Relaxed surfaces of Hf4SiN3 (P63/mmc)

Miller indices refer to the conventional cell with roughly a = 3.2 Å, c = 23.8 Å. A slab's termination, or an adsorbate's site, needn't be the most stable one. Unless it was free, the lattice is the bulk crystal's, which may come from another functional.

A (10-10) slab (64 Hf, 48 N and 16 Si atoms), relaxed in r2SCAN with the first 64 atoms held:
128
Lattice="6.4039 0 0 0 23.7538 0 0 0 30.7136" pbc="T T F"
Si 0 17.815 6.504
Si 3.202 17.815 6.504
Hf 1.601 15.742 7.304
Hf 4.803 15.742 7.304
Hf 1.601 19.889 7.304
Hf 4.803 19.889 7.304
N 0 14.371 8.032
N 3.202 14.371 8.032
N 0 21.26 8.032
N 3.202 21.26 8.032
Si 1.601 17.815 8.971
Si 4.803 17.815 8.971
Hf 1.601 13.257 9.105
Hf 4.803 13.257 9.105
Hf 1.601 22.373 9.105
Hf 4.803 22.373 9.105
N 0 0 9.947
N 3.202 0 9.947
N 0 11.877 9.947
N 3.202 11.877 9.947
Hf 0 15.775 9.947
Hf 3.202 15.775 9.947
Hf 0 19.855 9.947
Hf 3.202 19.855 9.947
Hf 1.601 1.341 10.872
Hf 4.803 1.341 10.872
Hf 1.601 10.536 10.872
Hf 4.803 10.536 10.872
N 1.601 14.464 10.872
N 4.803 14.464 10.872
N 1.601 21.167 10.872
N 4.803 21.167 10.872
N 0 2.587 11.796
N 3.202 2.587 11.796
N 0 9.29 11.796
N 3.202 9.29 11.796
Hf 0 13.218 11.796
Hf 3.202 13.218 11.796
Si 0 17.815 11.796
Si 3.202 17.815 11.796
Hf 0 22.412 11.796
Hf 3.202 22.412 11.796
N 1.601 0 12.72
N 4.803 0 12.72
Hf 1.601 3.899 12.72
Hf 4.803 3.899 12.72
Hf 1.601 7.978 12.72
Hf 4.803 7.978 12.72
N 1.601 11.877 12.72
N 4.803 11.877 12.72
Hf 1.601 15.775 12.72
Hf 4.803 15.775 12.72
Hf 1.601 19.855 12.72
Hf 4.803 19.855 12.72
Hf 0 1.341 13.645
Hf 3.202 1.341 13.645
Si 0 5.938 13.645
Si 3.202 5.938 13.645
Hf 0 10.536 13.645
Hf 3.202 10.536 13.645
N 0 14.464 13.645
N 3.202 14.464 13.645
N 0 21.167 13.645
N 3.202 21.167 13.645
N 1.593 2.686 14.479
N 4.811 2.686 14.479
N 1.592 9.19 14.48
N 4.812 9.19 14.48
Hf 1.602 13.18 14.529
Hf 4.802 13.18 14.529
Hf 1.602 22.452 14.529
Hf 4.802 22.452 14.529
Si 1.601 17.816 14.848
Si 4.803 17.816 14.848
N 0 0 15.519
Hf 3.202 3.915 15.529
Hf 0 3.95 15.537
Hf 0 7.926 15.537
Hf 3.202 7.962 15.529
N 0 11.877 15.52
N 3.202 11.882 15.531
Hf 0 15.68 15.501
Hf 3.202 15.679 15.504
Hf 0 19.95 15.501
Hf 3.202 19.951 15.504
N 3.202 23.749 15.529
Hf 1.604 1.402 16.331
Hf 4.8 1.402 16.331
Hf 1.603 10.474 16.332
Hf 4.8 10.474 16.332
Si 1.648 5.938 16.459
Si 4.756 5.938 16.459
N 1.602 14.436 16.474
N 4.802 14.436 16.474
N 1.602 21.195 16.473
N 4.802 21.195 16.473
Hf 0 13.097 17.231
Hf 3.202 13.092 17.245
Hf 0 22.533 17.229
Hf 3.202 22.539 17.244
N 0 2.568 17.346
N 0 9.307 17.345
N 3.202 2.586 17.364
N 3.202 9.289 17.365
N 1.599 11.882 18.243
N 4.805 11.882 18.243
N 1.599 23.747 18.242
N 4.805 23.747 18.242
Hf 1.581 3.909 18.259
Hf 4.823 3.909 18.259
Hf 1.581 7.965 18.259
Hf 4.823 7.965 18.259
Hf 0 1.354 19.065
Hf 3.202 1.402 19.109
Si 3.202 5.937 19.079
Hf 0 10.521 19.065
Hf 3.202 10.472 19.11
Si 0 5.937 19.425
N 1.626 2.488 20.16
N 4.778 2.488 20.16
N 1.626 9.386 20.16
N 4.778 9.386 20.16
Hf 3.202 3.998 20.845
Hf 3.202 7.879 20.845
Hf 0 3.684 20.93
Hf 0 8.192 20.932
Si 1.289 5.938 21.693
Si 5.115 5.938 21.694

A (10-10) slab (24 Hf, 18 N and 6 Si atoms), relaxed in RPBE with the first 32 atoms held:
48
Lattice="3.2365 0 0 0 23.991 0 0 0 28.08" pbc="T T F"
N 0 0 11.237
N 0 11.995 11.237
Hf 0 15.931 11.237
Hf 0 20.055 11.237
Hf 1.618 1.353 12.171
Hf 1.618 10.643 12.171
N 1.618 14.617 12.171
N 1.618 21.369 12.171
N 0 2.622 13.106
N 0 9.374 13.106
Hf 0 13.348 13.106
Si 0 17.993 13.106
Hf 0 22.638 13.106
N 1.618 0 14.04
Hf 1.618 3.936 14.04
Hf 1.618 8.06 14.04
N 1.618 11.995 14.04
Hf 1.618 15.931 14.04
Hf 1.618 20.055 14.04
Hf 0 1.353 14.974
Si 0 5.998 14.974
Hf 0 10.643 14.974
N 0 14.617 14.974
N 0 21.369 14.974
N 1.618 2.622 15.909
N 1.618 9.374 15.909
Hf 1.618 13.348 15.909
Hf 1.618 22.638 15.909
N 0 0 16.843
Hf 0 3.936 16.843
Hf 0 8.06 16.843
N 0 11.995 16.843
Si 0 17.993 7.744
Hf 1.618 15.889 8.56
Hf 1.618 20.097 8.56
N 0 14.51 9.292
N 0 21.476 9.292
Si 1.618 17.993 10.23
Hf 1.618 13.38 10.399
Hf 1.618 22.606 10.399
Hf 1.618 1.385 17.681
Hf 1.618 10.611 17.681
Si 1.618 5.998 17.85
N 0 2.515 18.788
N 0 9.481 18.788
Hf 1.618 3.894 19.52
Hf 1.618 8.102 19.52
Si 0 5.998 20.336

A (10-10) slab with N added as an adsorbate (48 Hf, 37 N and 12 Si atoms), relaxed in RPBE with the first 80 atoms held:
97
Lattice="6.4729 0 0 0 23.991 0 0 0 28.08" pbc="T T F"
Si 0 17.993 6.494
Si 3.236 17.993 6.494
Hf 1.618 15.889 7.31
Hf 4.855 15.889 7.31
Hf 1.618 20.097 7.31
Hf 4.855 20.097 7.31
N 0 14.51 8.042
N 3.236 14.51 8.042
N 0 21.476 8.042
N 3.236 21.476 8.042
Si 1.618 17.993 8.98
Si 4.855 17.993 8.98
Hf 1.618 13.38 9.149
Hf 4.855 13.38 9.149
Hf 1.618 22.606 9.149
Hf 4.855 22.606 9.149
N 0 0 9.987
N 3.236 0 9.987
N 0 11.995 9.987
N 3.236 11.995 9.987
Hf 0 15.931 9.987
Hf 3.236 15.931 9.987
Hf 0 20.055 9.987
Hf 3.236 20.055 9.987
Hf 1.618 1.353 10.921
Hf 4.855 1.353 10.921
Hf 1.618 10.643 10.921
Hf 4.855 10.643 10.921
N 1.618 14.617 10.921
N 4.855 14.617 10.921
N 1.618 21.369 10.921
N 4.855 21.369 10.921
N 0 2.622 11.856
N 3.236 2.622 11.856
N 0 9.374 11.856
N 3.236 9.374 11.856
Hf 0 13.348 11.856
Hf 3.236 13.348 11.856
Si 0 17.993 11.856
Si 3.236 17.993 11.856
Hf 0 22.638 11.856
Hf 3.236 22.638 11.856
N 1.618 0 12.79
N 4.855 0 12.79
Hf 1.618 3.936 12.79
Hf 4.855 3.936 12.79
Hf 1.618 8.06 12.79
Hf 4.855 8.06 12.79
N 1.618 11.995 12.79
N 4.855 11.995 12.79
Hf 1.618 15.931 12.79
Hf 4.855 15.931 12.79
Hf 1.618 20.055 12.79
Hf 4.855 20.055 12.79
Hf 0 1.353 13.724
Hf 3.236 1.353 13.724
Si 0 5.998 13.724
Si 3.236 5.998 13.724
Hf 0 10.643 13.724
Hf 3.236 10.643 13.724
N 0 14.617 13.724
N 3.236 14.617 13.724
N 0 21.369 13.724
N 3.236 21.369 13.724
N 1.618 2.622 14.659
N 4.855 2.622 14.659
N 1.618 9.374 14.659
N 4.855 9.374 14.659
Hf 1.618 13.348 14.659
Hf 4.855 13.348 14.659
Hf 1.618 22.638 14.659
Hf 4.855 22.638 14.659
N 0 0 15.593
N 3.236 0 15.593
Hf 0 3.936 15.593
Hf 3.236 3.936 15.593
Hf 0 8.06 15.593
Hf 3.236 8.06 15.593
N 0 11.995 15.593
N 3.236 11.995 15.593
Hf 1.625 1.383 16.424
Hf 4.848 1.383 16.424
Hf 1.614 10.613 16.431
Hf 4.859 10.613 16.431
Si 1.615 5.978 16.612
Si 4.857 5.978 16.612
N 0 2.505 17.465
N 3.236 2.503 17.531
N 0 9.502 17.542
N 3.236 9.492 17.535
Hf 1.577 3.904 18.324
Hf 4.896 3.904 18.324
Hf 1.629 8.121 18.254
Hf 4.844 8.121 18.254
Si 3.236 6.067 19.022
Si 0 6.167 19.338
N 0 4.466 19.646

A (10-10) slab with N added as an adsorbate (48 Hf, 37 N and 12 Si atoms), relaxed in RPBE with the first 80 atoms held:
97
Lattice="6.4729 0 0 0 23.991 0 0 0 28.08" pbc="T T F"
Si 0 17.993 6.494
Si 3.236 17.993 6.494
Hf 1.618 15.889 7.31
Hf 4.855 15.889 7.31
Hf 1.618 20.097 7.31
Hf 4.855 20.097 7.31
N 0 14.51 8.042
N 3.236 14.51 8.042
N 0 21.476 8.042
N 3.236 21.476 8.042
Si 1.618 17.993 8.98
Si 4.855 17.993 8.98
Hf 1.618 13.38 9.149
Hf 4.855 13.38 9.149
Hf 1.618 22.606 9.149
Hf 4.855 22.606 9.149
N 0 0 9.987
N 3.236 0 9.987
N 0 11.995 9.987
N 3.236 11.995 9.987
Hf 0 15.931 9.987
Hf 3.236 15.931 9.987
Hf 0 20.055 9.987
Hf 3.236 20.055 9.987
Hf 1.618 1.353 10.921
Hf 4.855 1.353 10.921
Hf 1.618 10.643 10.921
Hf 4.855 10.643 10.921
N 1.618 14.617 10.921
N 4.855 14.617 10.921
N 1.618 21.369 10.921
N 4.855 21.369 10.921
N 0 2.622 11.856
N 3.236 2.622 11.856
N 0 9.374 11.856
N 3.236 9.374 11.856
Hf 0 13.348 11.856
Hf 3.236 13.348 11.856
Si 0 17.993 11.856
Si 3.236 17.993 11.856
Hf 0 22.638 11.856
Hf 3.236 22.638 11.856
N 1.618 0 12.79
N 4.855 0 12.79
Hf 1.618 3.936 12.79
Hf 4.855 3.936 12.79
Hf 1.618 8.06 12.79
Hf 4.855 8.06 12.79
N 1.618 11.995 12.79
N 4.855 11.995 12.79
Hf 1.618 15.931 12.79
Hf 4.855 15.931 12.79
Hf 1.618 20.055 12.79
Hf 4.855 20.055 12.79
Hf 0 1.353 13.724
Hf 3.236 1.353 13.724
Si 0 5.998 13.724
Si 3.236 5.998 13.724
Hf 0 10.643 13.724
Hf 3.236 10.643 13.724
N 0 14.617 13.724
N 3.236 14.617 13.724
N 0 21.369 13.724
N 3.236 21.369 13.724
N 1.618 2.622 14.659
N 4.855 2.622 14.659
N 1.618 9.374 14.659
N 4.855 9.374 14.659
Hf 1.618 13.348 14.659
Hf 4.855 13.348 14.659
Hf 1.618 22.638 14.659
Hf 4.855 22.638 14.659
N 0 0 15.593
N 3.236 0 15.593
Hf 0 3.936 15.593
Hf 3.236 3.936 15.593
Hf 0 8.06 15.593
Hf 3.236 8.06 15.593
N 0 11.995 15.593
N 3.236 11.995 15.593
N 1.617 17.993 12.952
Hf 1.618 1.389 16.43
Hf 4.855 1.388 16.431
Hf 1.618 10.607 16.43
Hf 4.855 10.608 16.431
Si 1.618 5.998 16.606
Si 4.855 5.998 16.594
N 3.238 2.515 17.541
N 6.472 2.515 17.541
N 3.238 9.481 17.541
N 6.472 9.481 17.541
Hf 1.618 3.896 18.266
Hf 4.855 3.899 18.266
Hf 1.618 8.1 18.266
Hf 4.855 8.097 18.266
Si 0.002 5.998 19.069
Si 3.235 5.998 19.069

A (10-10) slab (48 Hf, 36 N and 12 Si atoms), relaxed in RPBE with the first 80 atoms held:
96
Lattice="6.4729 0 0 0 23.991 0 0 0 28.08" pbc="T T F"
Si 0 17.993 6.494
Si 3.236 17.993 6.494
Hf 1.618 15.889 7.31
Hf 4.855 15.889 7.31
Hf 1.618 20.097 7.31
Hf 4.855 20.097 7.31
N 0 14.51 8.042
N 3.236 14.51 8.042
N 0 21.476 8.042
N 3.236 21.476 8.042
Si 1.618 17.993 8.98
Si 4.855 17.993 8.98
Hf 1.618 13.38 9.149
Hf 4.855 13.38 9.149
Hf 1.618 22.606 9.149
Hf 4.855 22.606 9.149
N 0 0 9.987
N 3.236 0 9.987
N 0 11.995 9.987
N 3.236 11.995 9.987
Hf 0 15.931 9.987
Hf 3.236 15.931 9.987
Hf 0 20.055 9.987
Hf 3.236 20.055 9.987
Hf 1.618 1.353 10.921
Hf 4.855 1.353 10.921
Hf 1.618 10.643 10.921
Hf 4.855 10.643 10.921
N 1.618 14.617 10.921
N 4.855 14.617 10.921
N 1.618 21.369 10.921
N 4.855 21.369 10.921
N 0 2.622 11.856
N 3.236 2.622 11.856
N 0 9.374 11.856
N 3.236 9.374 11.856
Hf 0 13.348 11.856
Hf 3.236 13.348 11.856
Si 0 17.993 11.856
Si 3.236 17.993 11.856
Hf 0 22.638 11.856
Hf 3.236 22.638 11.856
N 1.618 0 12.79
N 4.855 0 12.79
Hf 1.618 3.936 12.79
Hf 4.855 3.936 12.79
Hf 1.618 8.06 12.79
Hf 4.855 8.06 12.79
N 1.618 11.995 12.79
N 4.855 11.995 12.79
Hf 1.618 15.931 12.79
Hf 4.855 15.931 12.79
Hf 1.618 20.055 12.79
Hf 4.855 20.055 12.79
Hf 0 1.353 13.724
Hf 3.236 1.353 13.724
Si 0 5.998 13.724
Si 3.236 5.998 13.724
Hf 0 10.643 13.724
Hf 3.236 10.643 13.724
N 0 14.617 13.724
N 3.236 14.617 13.724
N 0 21.369 13.724
N 3.236 21.369 13.724
N 1.618 2.622 14.659
N 4.855 2.622 14.659
N 1.618 9.374 14.659
N 4.855 9.374 14.659
Hf 1.618 13.348 14.659
Hf 4.855 13.348 14.659
Hf 1.618 22.638 14.659
Hf 4.855 22.638 14.659
N 0 0 15.593
N 3.236 0 15.593
Hf 0 3.936 15.593
Hf 3.236 3.936 15.593
Hf 0 8.06 15.593
Hf 3.236 8.06 15.593
N 0 11.995 15.593
N 3.236 11.995 15.593
Hf 1.618 1.388 16.43
Hf 4.855 1.388 16.43
Hf 1.618 10.608 16.431
Hf 4.855 10.608 16.431
Si 1.618 5.998 16.603
Si 4.855 5.998 16.603
N 0 2.515 17.539
N 3.236 2.515 17.54
N 0 9.481 17.541
N 3.236 9.481 17.54
Hf 1.618 3.894 18.267
Hf 4.855 3.894 18.267
Hf 1.618 8.101 18.269
Hf 4.855 8.101 18.269
Si 0 5.997 19.075
Si 3.236 5.998 19.068
